Relaxed point defects in TlInS2 (C2/c)

Each is one defect in a periodic cell, named by the atoms that it adds and removes. Nearby atoms may have rearranged, and its site needn't be the most stable one. Unless it was free, the lattice is the bulk crystal's, which may come from another functional.

One S vacancy (In16S31Tl16, charge +2), loosely relaxed in r2SCAN:
63
Lattice="0 -11.017 0 -11.0446 0 0.0167 2.6997 0 -15.0661" pbc="T T T"
S 1.229 -8.205 -14.347
S -6.019 -6.52 -14.138
S -3.276 -3.466 -14.114
S -0.151 -0.952 -13.932
Tl -5.575 -1.204 -13.688
Tl -3.963 -8.68 -13.499
Tl -0.851 -5.97 -13.375
Tl 1.852 -3.298 -13.434
In -7.918 -7.463 -12.895
In 1.01 -10.122 -12.817
In -4.81 -4.849 -12.728
In -1.96 -2.012 -12.553
S -7.424 -9.898 -12.176
S -6.401 -3.41 -11.515
S -3.483 -6.377 -11.3
S -9.01 -5.992 -11.27
S -3.482 -0.491 -11.303
S -0.569 -3.427 -11.069
S 0.468 -9.911 -10.394
In -4.996 -2.008 -10.032
In -2.166 -4.857 -9.853
In -7.973 -10.119 -9.756
In 0.942 -7.473 -9.669
Tl -6.159 -5.986 -9.208
Tl -8.815 -3.245 -9.179
Tl -3.034 -8.681 -9.102
Tl -1.398 -1.203 -8.907
S -6.766 -0.914 -8.635
S -3.689 -3.459 -8.469
S -0.969 -6.534 -8.445
S -8.224 -8.225 -8.2
S -4.786 -7.566 -6.72
S -7.434 -4.564 -6.674
S 0.583 -2.158 -6.689
S -1.96 -10.146 -6.613
Tl -5.094 -2.217 -5.755
Tl -7.463 -10.217 -5.73
Tl 0.528 -7.762 -5.714
Tl -2.027 -4.756 -5.705
In -6.202 -6.173 -5.264
In -0.717 -0.7 -5.185
In -3.474 -8.894 -5.123
In -9.013 -3.428 -5.143
S -7.726 -7.548 -3.888
S -4.868 -10.433 -3.768
S 0.64 -10.245 -3.762
S 0.67 -4.99 -3.793
S -2.216 -2.109 -3.827
S -4.879 -4.715 -3.75
S -7.501 -2.095 -3.7
S -1.993 -7.558 -3.649
In -6.266 -8.898 -2.407
In -0.696 -3.451 -2.399
In -3.527 -6.185 -2.279
In -9.022 -0.701 -2.348
Tl -2.284 -10.149 -1.767
Tl -10.226 -7.741 -1.79
Tl -7.696 -4.708 -1.822
Tl -4.561 -2.229 -1.752
S -7.845 -10.084 -0.927
S -2.297 -4.568 -0.869
S -4.857 -7.657 -0.817
S -10.246 -2.232 -0.85

One S vacancy (In16S31Tl16, charge -2), relaxed in r2SCAN:
63
Lattice="0 -11.017 0 -11.0446 0 0.0167 2.6997 0 -15.0661" pbc="T T T"
S 1.763 -8.609 -14.366
S -0.693 -0.817 -14.347
S -3.717 -3.257 -14.222
S -6.108 -6.363 -14.117
Tl 1.694 -3.021 -13.388
Tl -0.436 -6.689 -13.297
Tl -3.974 -8.694 -13.19
Tl -6.263 -0.701 -13.208
In 1.266 -10.748 -12.806
In -2.186 -1.958 -12.784
In -7.747 -7.598 -12.711
In -4.944 -4.725 -12.684
S -6.507 -9.191 -11.293
S -0.478 -9.195 -11.286
S -3.505 -6.182 -11.291
S -9.018 -6.001 -11.276
S -6.363 -3.262 -11.279
S -0.634 -3.275 -11.324
S -3.512 -0.453 -11.308
In 0.765 -7.606 -9.864
In -2.057 -4.727 -9.907
In -8.267 -10.799 -9.786
In -4.814 -1.956 -9.808
Tl -3.009 -8.696 -9.402
Tl -0.704 -0.692 -9.398
Tl -6.544 -6.738 -9.293
Tl -8.696 -3.086 -9.229
S -0.871 -6.349 -8.468
S -3.296 -3.268 -8.369
S -8.765 -8.665 -8.218
S -6.288 -0.795 -8.244
S -1.932 -10.166 -6.661
S -4.91 -7.717 -6.695
S -7.488 -4.695 -6.678
S 0.517 -2.245 -6.687
Tl -7.325 -10.128 -5.867
Tl 0.568 -7.776 -5.834
Tl -1.925 -4.679 -5.771
Tl -5.062 -2.238 -5.84
In -6.202 -6.226 -5.226
In -9.007 -3.461 -5.17
In -0.704 -0.709 -5.198
In -3.447 -8.946 -5.145
S -4.833 -10.478 -3.757
S 0.65 -10.254 -3.758
S -7.707 -7.564 -3.789
S -10.368 -4.985 -3.753
S -2.19 -2.096 -3.789
S -1.992 -7.546 -3.712
S -4.89 -4.768 -3.732
S -7.52 -2.091 -3.741
In -6.238 -8.963 -2.364
In -0.696 -3.466 -2.36
In -3.515 -6.216 -2.291
In -9.006 -0.705 -2.329
Tl -7.714 -4.696 -1.771
Tl -10.268 -7.738 -1.699
Tl -4.625 -2.218 -1.669
Tl -2.331 -10.121 -1.648
S -7.78 -10.166 -0.861
S -4.753 -7.751 -0.818
S -2.247 -4.661 -0.847
S -10.229 -2.243 -0.841

One S vacancy (In16S31Tl16, charge +3, atomic moments summing to 0.7 μB), loosely relaxed in r2SCAN:
63
Lattice="0 -11.017 0 -11.0446 0 0.0167 2.6997 0 -15.0661" pbc="T T T"
S 1.231 -8.214 -14.334
S -6.016 -6.515 -14.136
S -3.29 -3.439 -14.1
S -0.136 -0.968 -13.944
Tl -5.519 -1.199 -13.682
Tl -3.961 -8.628 -13.488
Tl -0.807 -6.014 -13.367
Tl 1.847 -3.301 -13.437
In -7.91 -7.478 -12.894
In 1.024 -10.144 -12.82
In -4.822 -4.84 -12.721
In -1.943 -2.004 -12.558
S -7.412 -9.93 -12.19
S -6.415 -3.336 -11.572
S -3.498 -6.357 -11.295
S -9.004 -5.997 -11.273
S -3.49 -0.474 -11.318
S -0.563 -3.369 -11.018
S 0.483 -9.941 -10.391
In -5.011 -1.993 -10.032
In -2.162 -4.853 -9.857
In -7.967 -10.132 -9.765
In 0.935 -7.485 -9.687
Tl -6.227 -6.03 -9.205
Tl -8.807 -3.235 -9.169
Tl -3.068 -8.643 -9.078
Tl -1.442 -1.187 -8.922
S -6.769 -0.918 -8.622
S -0.972 -6.539 -8.458
S -3.683 -3.431 -8.49
S -8.214 -8.221 -8.227
S -4.869 -7.634 -6.711
S -7.427 -4.567 -6.675
S 0.53 -2.174 -6.711
S -1.981 -10.174 -6.631
Tl -7.407 -10.18 -5.755
Tl -5.104 -2.237 -5.776
Tl 0.57 -7.767 -5.719
Tl -1.996 -4.744 -5.695
In -6.216 -6.179 -5.241
In -9.02 -3.417 -5.169
In -0.726 -0.702 -5.179
In -3.494 -8.91 -5.126
S -7.734 -7.561 -3.858
S -4.872 -10.447 -3.75
S 0.626 -10.237 -3.762
S -10.356 -4.979 -3.768
S -4.877 -4.714 -3.75
S -2.198 -2.119 -3.799
S -1.994 -7.559 -3.688
S -7.513 -2.072 -3.731
In -6.263 -8.91 -2.381
In -0.679 -3.461 -2.366
In -9.027 -0.694 -2.359
In -3.522 -6.198 -2.29
Tl -2.264 -10.16 -1.77
Tl -10.259 -7.72 -1.787
Tl -7.688 -4.673 -1.835
Tl -4.536 -2.233 -1.745
S -7.894 -10.067 -0.896
S -2.284 -4.597 -0.857
S -4.827 -7.681 -0.807
S -10.191 -2.244 -0.825

One S vacancy (In16S31Tl16, charge +1, atomic moments summing to 0.5 μB), loosely relaxed in r2SCAN:
63
Lattice="0 -11.017 0 -11.0446 0 0.0167 2.6997 0 -15.0661" pbc="T T T"
S 1.674 -8.634 -14.247
S -6.101 -6.439 -14.194
S -3.631 -3.263 -14.211
S -0.66 -0.762 -14.153
Tl -3.883 -8.716 -13.423
Tl -0.494 -6.286 -13.409
Tl 1.752 -3.105 -13.425
Tl -5.951 -0.915 -13.426
In 1.284 -10.722 -12.957
In -4.893 -4.821 -12.775
In -7.723 -7.578 -12.709
In -2.144 -2.04 -12.662
S -6.346 -9.155 -11.418
S -3.477 -6.308 -11.388
S -6.434 -3.408 -11.434
S 1.971 -6.051 -11.313
S -0.636 -3.427 -11.258
S -3.548 -0.524 -11.274
S 0.889 -10.039 -10.499
In -2.122 -4.877 -9.909
In -4.98 -2.064 -9.947
In 0.974 -7.576 -9.657
In -7.75 -10.033 -9.611
Tl -3.243 -8.739 -9.253
Tl -6.284 -6.198 -9.302
Tl -8.829 -3.217 -9.246
Tl -1.262 -1.152 -9.048
S -0.955 -6.581 -8.516
S -6.689 -0.938 -8.518
S -3.547 -3.442 -8.448
S -8.323 -8.236 -7.997
S -4.662 -7.392 -6.762
S -2.044 -10.198 -6.675
S -7.438 -4.524 -6.717
S 0.646 -2.049 -6.711
Tl -5.093 -2.161 -5.765
Tl -7.699 -10.359 -5.651
Tl 0.481 -7.653 -5.659
Tl -2.187 -4.845 -5.74
In -6.232 -6.165 -5.315
In -3.515 -8.894 -5.195
In -9.033 -3.415 -5.184
In -0.769 -0.7 -5.209
S -7.73 -7.523 -3.914
S -4.93 -10.41 -3.836
S 0.585 -10.252 -3.755
S 0.65 -4.964 -3.818
S -4.896 -4.703 -3.801
S -2.239 -2.113 -3.835
S -2.032 -7.565 -3.687
S -7.543 -2.09 -3.686
In -6.284 -8.887 -2.421
In -0.722 -3.454 -2.4
In -3.558 -6.169 -2.333
In -9.062 -0.7 -2.32
Tl -2.411 -10.098 -1.771
Tl -7.782 -4.702 -1.8
Tl -10.219 -7.775 -1.716
Tl -4.614 -2.25 -1.698
S -7.89 -10.046 -0.933
S -4.822 -7.673 -0.859
S -2.311 -4.6 -0.868
S -10.275 -2.247 -0.84

One S vacancy (In16S31Tl16, charge -1, atomic moments summing to 0.6 μB), relaxed in r2SCAN:
63
Lattice="0 -11.017 0 -11.0446 0 0.0167 2.6997 0 -15.0661" pbc="T T T"
S 1.859 -8.777 -14.24
S -6.097 -6.333 -14.154
S -3.696 -3.184 -14.213
S -0.507 -0.864 -14.19
Tl 1.73 -3.133 -13.38
Tl -0.441 -6.643 -13.323
Tl -6.036 -0.766 -13.306
Tl -3.805 -8.666 -13.227
In -7.655 -7.601 -12.701
In -4.919 -4.718 -12.713
In -2.12 -1.996 -12.731
In 1.058 -10.581 -12.542
S -6.303 -9.112 -11.276
S -0.724 -9.093 -11.297
S -3.509 -6.164 -11.281
S 2.023 -6.061 -11.296
S -6.395 -3.3 -11.326
S -0.6 -3.328 -11.277
S -3.498 -0.48 -11.303
In -8.079 -10.678 -10.08
In 0.659 -7.606 -9.877
In -2.077 -4.725 -9.867
In -4.869 -1.988 -9.856
Tl -3.207 -8.657 -9.348
Tl -6.571 -6.679 -9.265
Tl -0.925 -0.734 -9.317
Tl -8.718 -3.108 -9.226
S -8.889 -8.872 -8.381
S -0.877 -6.318 -8.415
S -3.311 -3.197 -8.378
S -6.439 -0.82 -8.388
S -1.944 -10.169 -6.662
S -4.947 -7.702 -6.667
S -7.49 -4.673 -6.694
S 0.498 -2.244 -6.689
Tl -7.335 -10.124 -5.894
Tl 0.537 -7.837 -5.83
Tl -1.907 -4.658 -5.768
Tl -5.12 -2.259 -5.839
In -6.229 -6.195 -5.198
In -9.016 -3.454 -5.179
In -0.717 -0.711 -5.193
In -3.462 -8.949 -5.146
S -4.832 -10.492 -3.762
S -7.719 -7.573 -3.78
S -10.361 -4.995 -3.764
S -7.526 -2.067 -3.76
S -2.182 -2.102 -3.766
S 0.621 -10.253 -3.737
S -1.985 -7.536 -3.74
S -4.906 -4.73 -3.707
In -6.22 -8.964 -2.374
In -0.664 -3.469 -2.355
In -3.492 -6.193 -2.315
In -9.007 -0.7 -2.327
Tl -7.733 -4.654 -1.778
Tl -2.302 -10.118 -1.655
Tl -10.226 -7.766 -1.689
Tl -4.545 -2.231 -1.658
S -7.778 -10.149 -0.868
S -4.707 -7.752 -0.846
S -2.211 -4.668 -0.837
S -10.193 -2.259 -0.827

One Tl vacancy (In16S32Tl15, charge -1), relaxed in r2SCAN:
63
Lattice="0 -11.017 0 -11.0446 0 0.0167 2.6997 0 -15.0661" pbc="T T T"
S 1.861 -8.79 -14.23
S -6.52 -5.949 -14.192
S -3.644 -3.251 -14.23
S -0.495 -0.928 -14.194
Tl 1.974 -3.421 -13.296
Tl -0.814 -6.483 -13.231
Tl -5.989 -0.627 -13.248
In -4.896 -4.777 -12.751
In 0.689 -10.355 -12.731
In -7.719 -7.51 -12.705
In -2.101 -2.074 -12.713
S -6.152 -8.901 -11.375
S -3.466 -6.273 -11.409
S -0.626 -3.464 -11.278
S -8.907 -0.762 -11.307
S -3.457 -0.559 -11.267
S -0.785 -9.029 -11.247
S 1.997 -6.045 -11.209
S -6.322 -3.451 -11.213
In -7.587 -10.256 -9.873
In -2.145 -4.836 -9.879
In 0.655 -7.607 -9.826
In -4.819 -2.058 -9.836
Tl -3.426 -8.821 -9.57
Tl -6.414 -6.33 -9.334
Tl -8.823 -3.215 -9.306
Tl -0.892 -0.849 -9.323
S -0.922 -6.378 -8.387
S -6.321 -0.751 -8.378
S -8.821 -8.79 -8.324
S -3.353 -3.342 -8.333
S -1.952 -10.198 -6.709
S -5.017 -7.77 -6.701
S -7.471 -4.687 -6.67
S 0.514 -2.26 -6.696
Tl 0.461 -7.81 -5.77
Tl -5.033 -2.276 -5.753
Tl -7.408 -10.155 -5.728
Tl -1.895 -4.687 -5.742
In -3.484 -8.976 -5.209
In -6.219 -6.232 -5.208
In -9.01 -3.471 -5.172
In -0.72 -0.713 -5.229
S -4.831 -10.489 -3.751
S 0.666 -10.277 -3.798
S -1.977 -7.592 -3.794
S -4.816 -4.777 -3.79
S -7.508 -2.068 -3.775
S -2.178 -2.076 -3.773
S -7.682 -7.564 -3.727
S -10.349 -4.985 -3.72
In -6.182 -8.957 -2.31
In -3.447 -6.237 -2.326
In -0.677 -3.441 -2.335
In -8.972 -0.683 -2.329
Tl -2.282 -10.14 -1.745
Tl -7.83 -4.601 -1.731
Tl -4.61 -2.306 -1.731
Tl -10.081 -7.83 -1.642
S -7.782 -10.136 -0.859
S -2.264 -4.633 -0.871
S -4.622 -7.783 -0.83
S -10.186 -2.222 -0.837

One In vacancy (In15S32Tl16, charge -3), relaxed in r2SCAN:
63
Lattice="0 -11.017 0 -11.0446 0 0.0167 2.6997 0 -15.0661" pbc="T T T"
S -3.67 -3.251 -14.25
S 1.91 -8.798 -14.165
S -6.139 -6.327 -14.159
S -0.576 -0.85 -14.187
Tl -3.759 -8.727 -13.756
Tl -0.594 -6.436 -13.461
Tl -6.164 -0.722 -13.403
Tl 1.817 -3.318 -13.322
In 0.649 -10.321 -12.708
In -4.838 -4.793 -12.735
In -2.166 -2.044 -12.724
In -7.644 -7.561 -12.635
S -3.365 -6.263 -11.408
S -6.138 -8.996 -11.29
S -0.818 -8.939 -11.291
S -0.619 -3.358 -11.293
S -3.531 -0.524 -11.314
S -8.947 -6.039 -11.175
S -6.321 -3.568 -11.19
S 1.999 -0.748 -11.237
In -2.071 -4.794 -9.9
In -4.843 -2.077 -9.878
In -7.62 -10.311 -9.808
In 0.676 -7.579 -9.848
Tl -3.314 -8.693 -9.366
Tl -6.433 -6.334 -9.268
Tl -0.953 -0.833 -9.311
Tl -8.802 -3.187 -9.241
S -0.866 -6.323 -8.401
S -3.295 -3.286 -8.393
S -6.373 -0.862 -8.381
S -8.864 -8.804 -8.325
S 0.559 -2.166 -6.751
S -2.036 -10.248 -6.721
S -4.831 -7.577 -6.711
S -7.56 -4.722 -6.744
Tl -2.121 -4.876 -5.689
Tl -4.858 -1.86 -5.629
Tl 0.776 -7.636 -5.534
Tl -7.349 -10.051 -5.346
In -3.515 -8.995 -5.158
In -6.28 -6.234 -5.234
In -9.018 -3.431 -5.22
In -0.722 -0.69 -5.242
S -7.765 -7.545 -3.852
S -4.853 -10.492 -3.8
S -10.344 -10.347 -3.759
S -2.033 -7.535 -3.769
S 0.641 -4.951 -3.841
S -4.917 -4.761 -3.751
S -2.175 -2.108 -3.836
S -7.517 -2.142 -3.724
In -0.72 -3.483 -2.389
In -3.568 -6.247 -2.283
In -9.005 -0.793 -2.239
Tl -7.684 -4.997 -1.958
Tl -4.671 -2.149 -1.854
Tl -2.723 -9.859 -1.688
Tl -9.838 -8.178 -1.582
S -2.35 -4.562 -0.904
S -10.246 -2.375 -0.813
S -7.977 -10.24 -0.712
S -4.562 -7.754 -0.68

One In vacancy (In15S32Tl16, charge -2, atomic moments summing to 0.7 μB), loosely relaxed in r2SCAN:
63
Lattice="0 -11.017 0 -11.0446 0 0.0167 2.6997 0 -15.0661" pbc="T T T"
S -3.69 -3.248 -14.254
S 1.867 -8.794 -14.211
S -6.145 -6.343 -14.165
S -0.581 -0.843 -14.186
Tl -3.768 -8.755 -13.661
Tl -0.615 -6.408 -13.432
Tl -6.152 -0.73 -13.408
Tl 1.859 -3.32 -13.283
In 0.655 -10.317 -12.708
In -7.679 -7.574 -12.663
In -4.849 -4.805 -12.736
In -2.177 -2.038 -12.731
S -3.363 -6.26 -11.41
S -6.163 -8.989 -11.306
S -0.817 -8.945 -11.281
S -0.627 -3.356 -11.309
S -3.543 -0.524 -11.319
S -8.953 -6.049 -11.178
S -6.319 -3.566 -11.192
S 2.005 -0.745 -11.242
In -2.07 -4.785 -9.904
In -4.859 -2.062 -9.873
In -7.627 -10.304 -9.801
In 0.686 -7.593 -9.837
Tl -3.32 -8.692 -9.375
Tl -6.44 -6.34 -9.29
Tl -8.803 -3.179 -9.252
Tl -0.943 -0.818 -9.337
S -0.871 -6.328 -8.41
S -3.303 -3.28 -8.396
S -6.386 -0.851 -8.364
S -8.858 -8.809 -8.293
S -7.471 -4.641 -6.754
S 0.471 -2.296 -6.751
S -1.936 -10.19 -6.708
S -4.92 -7.696 -6.688
Tl -1.978 -4.686 -5.754
Tl -4.955 -2.039 -5.678
Tl 0.594 -7.656 -5.621
In -6.253 -6.197 -5.252
In -0.664 -0.69 -5.255
In -3.472 -8.997 -5.175
In -9.012 -3.459 -5.227
Tl -7.234 -9.881 -5.116
S -10.126 -10.377 -3.884
S -7.841 -7.513 -3.949
S -4.88 -10.529 -3.844
S 0.66 -4.983 -3.831
S -4.869 -4.768 -3.783
S -2.149 -2.037 -3.814
S -2.033 -7.631 -3.68
S -7.475 -2.204 -3.73
In -0.699 -3.467 -2.407
In -3.539 -6.225 -2.285
In -8.925 -0.831 -2.234
Tl -7.788 -4.849 -1.858
Tl -4.628 -2.288 -1.792
Tl -3.075 -9.796 -1.578
Tl -9.811 -8.215 -1.59
S -2.332 -4.536 -0.913
S -10.166 -2.428 -0.833
S -7.903 -10.251 -0.74
S -4.679 -7.665 -0.7

One interstitial S atom (In16S33Tl16, charge -2), relaxed in r2SCAN:
65
Lattice="0 -11.017 0 -11.0446 0 0.0167 2.6997 0 -15.0661" pbc="T T T"
S -2.954 -5.488 -14.809
S 2.059 -8.898 -14.162
S -6.474 -6.039 -14.175
S -4.203 -2.362 -14.176
S -0.588 -0.817 -14.188
Tl -3.742 -8.112 -13.727
Tl -0.577 -6.212 -13.296
Tl 2.005 -3.326 -13.197
Tl -6.263 -0.429 -13.244
In -4.664 -4.63 -13.097
In 0.649 -10.297 -12.724
In -2.327 -1.76 -12.706
In -7.695 -7.47 -12.602
S -0.843 -3.385 -11.513
S -0.828 -8.902 -11.327
S -3.673 -6.126 -11.254
S -6.241 -3.441 -11.324
S 1.988 -0.752 -11.244
S -6.197 -8.818 -11.134
S -8.986 -5.989 -11.089
S -3.495 -0.331 -11.053
In -2.174 -4.724 -9.908
In -4.87 -2.014 -9.864
In -7.675 -10.279 -9.799
In 0.627 -7.553 -9.837
Tl -3.328 -8.65 -9.436
Tl -6.187 -6.049 -9.41
Tl -8.645 -3.177 -9.251
Tl -0.871 -0.83 -9.321
S -0.913 -6.249 -8.422
S -9.108 -8.974 -8.297
S -3.352 -3.232 -8.341
S -6.465 -0.863 -8.346
S -1.933 -10.267 -6.731
S -5.039 -7.839 -6.736
S 0.562 -2.299 -6.717
S -7.424 -4.728 -6.594
Tl 0.422 -7.858 -5.785
Tl -7.482 -10.255 -5.741
Tl -1.951 -4.763 -5.744
Tl -5.017 -2.386 -5.605
In -3.503 -9.07 -5.254
In -6.192 -6.331 -5.191
In -0.72 -0.804 -5.243
In -8.995 -3.499 -5.147
S -4.851 -10.674 -3.92
S 0.683 -10.333 -3.857
S -1.985 -7.673 -3.894
S 0.621 -5.048 -3.856
S -2.215 -2.181 -3.819
S -7.61 -7.654 -3.654
S -4.812 -4.96 -3.663
S -7.53 -2.112 -3.713
In -6.101 -9.178 -2.385
In -0.687 -3.529 -2.39
In -3.43 -6.461 -2.257
In -9.025 -0.742 -2.307
Tl -2.15 -10.509 -1.803
Tl -7.689 -4.893 -1.799
Tl -10.238 -7.762 -1.706
Tl -4.641 -2.967 -1.167
S -4.236 -8.402 -0.96
S -7.859 -10.094 -0.913
S -2.008 -4.975 -0.879
S -10.433 -2.115 -0.837

One interstitial S atom (In16S33Tl16, charge -1, atomic moments summing to 0.7 μB), relaxed in r2SCAN:
65
Lattice="0 -11.017 0 -11.0446 0 0.0167 2.6997 0 -15.0661" pbc="T T T"
S -2.901 -5.239 -14.742
S 1.997 -8.928 -14.219
S -6.395 -6.166 -14.171
S -4.108 -2.65 -14.189
S -0.579 -0.883 -14.189
Tl -3.804 -8.187 -13.607
Tl -0.528 -6.259 -13.31
Tl 1.933 -3.287 -13.25
Tl -6.246 -0.516 -13.211
In -4.824 -4.723 -12.892
In 0.623 -10.315 -12.735
In -2.258 -1.911 -12.699
In -7.752 -7.534 -12.647
S -0.795 -3.503 -11.472
S -0.86 -8.948 -11.315
S -6.315 -3.436 -11.266
S 2.001 -0.765 -11.283
S -6.208 -8.903 -11.243
S -3.727 -6.184 -11.156
S -9.023 -6.019 -11.156
S -3.528 -0.412 -11.191
In 0.617 -7.582 -9.861
In -2.18 -4.773 -9.858
In -4.865 -2.022 -9.853
In -7.678 -10.295 -9.819
Tl -3.334 -8.76 -9.393
Tl -6.338 -6.197 -9.367
Tl -0.903 -0.857 -9.307
Tl -8.722 -3.188 -9.238
S -0.931 -6.329 -8.405
S -6.442 -0.837 -8.357
S -9.038 -8.923 -8.317
S -3.286 -3.175 -8.346
S -1.94 -10.267 -6.716
S -5.037 -7.835 -6.729
S 0.547 -2.281 -6.701
S -7.41 -4.671 -6.627
Tl 0.44 -7.847 -5.802
Tl -1.875 -4.689 -5.755
Tl -7.477 -10.24 -5.737
Tl -4.997 -2.315 -5.632
In -3.504 -9.051 -5.243
In -6.202 -6.292 -5.224
In -8.974 -3.474 -5.151
In -0.704 -0.77 -5.22
S -1.97 -7.684 -3.859
S 0.654 -5.026 -3.851
S -4.829 -10.61 -3.836
S -10.346 -10.313 -3.8
S -2.176 -2.122 -3.757
S -7.646 -7.614 -3.708
S -4.797 -4.898 -3.736
S -7.502 -2.086 -3.727
In -6.143 -9.09 -2.385
In -0.621 -3.497 -2.374
In -3.391 -6.364 -2.325
In -8.986 -0.729 -2.293
Tl -2.213 -10.4 -1.819
Tl -10.231 -7.779 -1.762
Tl -7.673 -4.842 -1.815
Tl -4.539 -2.785 -1.388
S -7.8 -10.117 -0.87
S -4.41 -8.12 -0.915
S -2.035 -4.876 -0.896
S -10.332 -2.145 -0.811

One interstitial Tl atom (In16S32Tl17, charge +3), loosely relaxed in r2SCAN:
65
Lattice="0 -11.017 0 -11.0446 0 0.0167 2.6997 0 -15.0661" pbc="T T T"
S -0.625 -0.864 -14.271
S 1.959 -8.934 -14.203
S -6.206 -6.322 -14.226
S -3.507 -3.46 -14.187
Tl -5.217 -1.557 -13.682
Tl -7.349 -10.783 -13.568
Tl -3.666 -8.719 -13.347
Tl 1.879 -3.451 -13.329
Tl -0.854 -6.146 -13.236
In 0.362 -10.271 -12.732
In -7.737 -7.407 -12.654
In -4.937 -4.948 -12.659
In -1.935 -2.138 -12.654
S -6.372 -3.257 -11.577
S -3.59 -0.581 -11.589
S -6.266 -9.07 -11.498
S 2.03 -0.698 -11.535
S -0.98 -8.82 -11.361
S 1.917 -5.983 -11.28
S -3.523 -6.288 -11.225
S -0.563 -3.505 -11.193
In -4.898 -2.017 -9.98
In -7.709 -10.324 -9.888
In 0.563 -7.546 -9.882
In -2.17 -4.788 -9.786
Tl -8.741 -3.174 -9.172
Tl -3.317 -8.716 -9.145
Tl -6.657 -6.54 -9.057
Tl -1.098 -0.96 -9.069
S -6.441 -0.848 -8.474
S -8.924 -8.794 -8.424
S -1.008 -6.414 -8.355
S -3.376 -3.143 -8.421
S -1.864 -10.111 -6.651
S -5.08 -7.783 -6.672
S 0.524 -2.204 -6.709
S -7.56 -4.772 -6.629
Tl 0.451 -7.77 -5.827
Tl -5.108 -2.308 -5.776
Tl -7.471 -10.187 -5.69
Tl -1.959 -4.659 -5.663
In -3.5 -8.967 -5.193
In -9.063 -3.472 -5.16
In -0.666 -0.678 -5.177
In -6.265 -6.267 -5.139
S -4.843 -10.502 -3.783
S -2.021 -7.523 -3.818
S -2.191 -2.01 -3.753
S -10.334 -10.216 -3.734
S 0.618 -4.915 -3.688
S -4.9 -4.775 -3.72
S -7.554 -2.124 -3.728
S -7.699 -7.614 -3.619
In -6.138 -9.005 -2.276
In -3.47 -6.212 -2.296
In -0.733 -3.372 -2.274
In -8.989 -0.697 -2.328
Tl -2.216 -10.25 -1.891
Tl -10.426 -7.529 -1.95
Tl -7.63 -4.876 -1.898
Tl -4.731 -2.152 -1.901
S -7.555 -10.413 -0.77
S -4.597 -7.801 -0.783
S -2.259 -4.654 -0.823
S -10.36 -2.009 -0.726

One interstitial Tl atom (In16S32Tl17, charge +1), relaxed in r2SCAN:
65
Lattice="0 -11.017 0 -11.0446 0 0.0167 2.6997 0 -15.0661" pbc="T T T"
S 1.931 -8.705 -14.26
S -3.557 -3.239 -14.261
S -0.452 -1.014 -14.302
S -6.074 -6.393 -14.201
Tl -3.778 -8.754 -13.42
Tl -0.464 -6.439 -13.435
Tl 1.881 -3.383 -13.38
Tl -5.996 -0.88 -13.344
In 0.75 -10.398 -12.928
In -4.768 -4.819 -12.841
In -2.036 -2.059 -12.713
In -7.608 -7.553 -12.644
S -0.943 -9.121 -11.624
S -8.809 -0.821 -11.56
S -3.33 -6.28 -11.434
S -6.286 -3.48 -11.405
S -0.532 -3.395 -11.258
S -3.44 -0.592 -11.269
S -6.119 -8.894 -11.181
S -9.044 -6.195 -11.138
In 0.462 -7.85 -10.103
In -7.606 -10.394 -9.937
In -1.978 -4.835 -9.915
In -4.814 -2.118 -9.91
Tl -3.403 -8.925 -9.427
Tl -5.605 -5.843 -9.369
Tl -8.753 -3.097 -9.409
Tl -0.614 -0.619 -9.356
S -9.418 -9.458 -8.556
S -0.815 -6.475 -8.485
S -3.577 -3.668 -8.429
S -6.39 -0.908 -8.441
Tl -8.515 -6.549 -7.924
S -5.034 -7.677 -6.774
S 0.56 -2.218 -6.76
S -1.963 -10.182 -6.719
S -7.118 -4.289 -6.58
Tl -1.883 -4.608 -5.772
Tl -7.533 -10.19 -5.735
Tl 0.255 -7.895 -5.725
Tl -4.916 -2.081 -5.736
In -3.544 -8.943 -5.27
In -0.679 -0.698 -5.268
In -6.083 -6.088 -5.197
In -8.933 -3.319 -5.183
S -7.664 -7.432 -3.855
S -4.868 -10.425 -3.787
S -10.327 -10.258 -3.824
S -1.999 -7.633 -3.821
S -10.275 -4.915 -3.83
S -4.635 -4.687 -3.823
S -2.126 -2.018 -3.771
S -7.446 -1.973 -3.737
In -6.224 -8.853 -2.413
In -0.608 -3.422 -2.399
In -3.391 -6.208 -2.344
In -8.966 -0.657 -2.309
Tl -2.289 -10.187 -1.849
Tl -10.16 -7.753 -1.758
Tl -7.804 -4.619 -1.79
Tl -4.611 -2.306 -1.747
S -7.845 -9.982 -0.925
S -4.67 -7.705 -0.876
S -2.128 -4.671 -0.911
S -10.134 -2.239 -0.837
